Relaxed crystal structures

Ba2UO5 (C2/c), relaxed in r2SCAN:
{"group": "C2/c", "cell": {"a": 12.265, "b": 5.998, "c": 8.452, "beta": 109.87}, "sites": [["Ba", "8f", 0.1676, 0.4662, 0.3322], ["U", "4a", 0, 0, 0], ["O", "4e", 0, 0.1138, 0.25], ["O", "8f", 0.1283, 0.2212, 0.0338], ["O", "8f", 0.1298, 0.2352, 0.5932]]}

Ba4Y2Cu7O15 (Cmmm), relaxed in r2SCAN:
{"group": "Cmmm", "cell": {"a": 3.862, "b": 50.342, "c": 3.838}, "sites": [["Ba", "4i", 0, 0.042, 0], ["Ba", "4i", 0, 0.1882, 0], ["Y", "4i", 0, 0.1153, 0], ["Cu", "2c", 0.5, 0, 0.5], ["Cu", "4j", 0, 0.2699, 0.5], ["Cu", "4j", 0, 0.3517, 0.5], ["Cu", "4j", 0, 0.4182, 0.5], ["O", "2d", 0, 0, 0.5], ["O", "4i", 0, 0.3562, 0], ["O", "4i", 0, 0.4129, 0], ["O", "4j", 0, 0.0873, 0.5], ["O", "4j", 0, 0.1438, 0.5], ["O", "4j", 0, 0.2327, 0.5], ["O", "4j", 0, 0.306, 0.5], ["O", "4j", 0, 0.4632, 0.5]]}

Ba4Nb2WO12 (R3m), relaxed in r2SCAN:
{"group": "R3m", "cell": {"a": 5.785, "c": 28.143}, "sites": [["Ba", "3a", 0, 0, 0], ["Ba", "3a", 0, 0, 0.1532], ["Ba", "3a", 0, 0, 0.4232], ["Ba", "3a", 0, 0, 0.5792], ["Nb", "3a", 0, 0, 0.2898], ["Nb", "3a", 0, 0, 0.7127], ["W", "3a", 0, 0, 0.8678], ["O", "9b", 0.1631, 0.8369, 0.3277], ["O", "9b", 0.1637, 0.8363, 0.7428], ["O", "9b", 0.1645, 0.8355, 0.9141], ["O", "9b", 0.1753, 0.8247, 0.503]]}

Ba4Nb2WO12 (R-3m), relaxed in r2SCAN:
{"group": "R-3m", "cell": {"a": 5.798, "c": 28.253}, "sites": [["Ba", "6c", 0, 0, 0.2887], ["Ba", "6c", 0, 0, 0.1362], ["Nb", "6c", 0, 0, 0.4235], ["W", "3a", 0, 0, 0], ["O", "18h", 0.1592, 0.8408, 0.0386], ["O", "18h", 0.1633, 0.8367, 0.4529]]}
